Relaxed structures: Fm-3m PbS(100) on Fd-3m C(111)

3 cells of PbS(100) on 10 of C(111), with [011] along [1-21]; the film is strained by +3.7% and −0.2% in the plane and −0.3% along its normal. The learned potential PET-MAD placed the film on the substrate, for up to three pairs of terminations. DFT then relaxed up to 6 Å on each side of the interface, with the rest of the substrate held and the rest of the film rigid, and the same atoms of each slab alone.

The strained slab of Fm-3m PbS(100) alone (24 Pb and 24 S atoms), relaxed in r2SCAN+rVV10:
48
Lattice="0 4.3586 0 -12.5823 0 0 0 0 34.56" pbc="T T F"
Pb -12.464 1.657 6.943
Pb -8.276 1.659 6.937
Pb -4.075 1.653 6.942
S -10.384 4.089 6.977
S -6.19 4.098 6.979
S -1.989 4.096 6.979
S -12.47 1.827 9.708
S -8.277 1.827 9.701
S -4.08 1.825 9.703
Pb -10.377 3.964 9.744
Pb -6.186 3.962 9.744
Pb -1.99 3.957 9.749
Pb -12.477 1.771 12.841
Pb -8.283 1.771 12.841
Pb -4.089 1.771 12.841
S -10.38 3.951 12.841
S -6.186 3.951 12.841
S -1.992 3.951 12.841
S -12.477 1.771 15.803
S -8.283 1.771 15.803
S -4.089 1.771 15.803
Pb -10.38 3.951 15.803
Pb -6.186 3.951 15.803
Pb -1.992 3.951 15.803
Pb -12.477 1.771 18.765
Pb -8.283 1.771 18.765
Pb -4.089 1.771 18.765
S -10.38 3.951 18.765
S -6.186 3.951 18.765
S -1.992 3.951 18.765
S -12.477 1.771 21.727
S -8.283 1.771 21.727
S -4.089 1.771 21.727
Pb -10.38 3.951 21.727
Pb -6.186 3.951 21.727
Pb -1.992 3.951 21.727
Pb -12.475 1.77 24.837
Pb -8.281 1.77 24.837
Pb -4.087 1.77 24.837
S -10.376 3.943 24.869
S -6.182 3.943 24.869
S -1.988 3.943 24.869
S -12.474 1.748 27.593
S -8.28 1.748 27.593
S -4.086 1.748 27.593
Pb -10.374 3.972 27.623
Pb -6.18 3.972 27.623
Pb -1.986 3.972 27.623
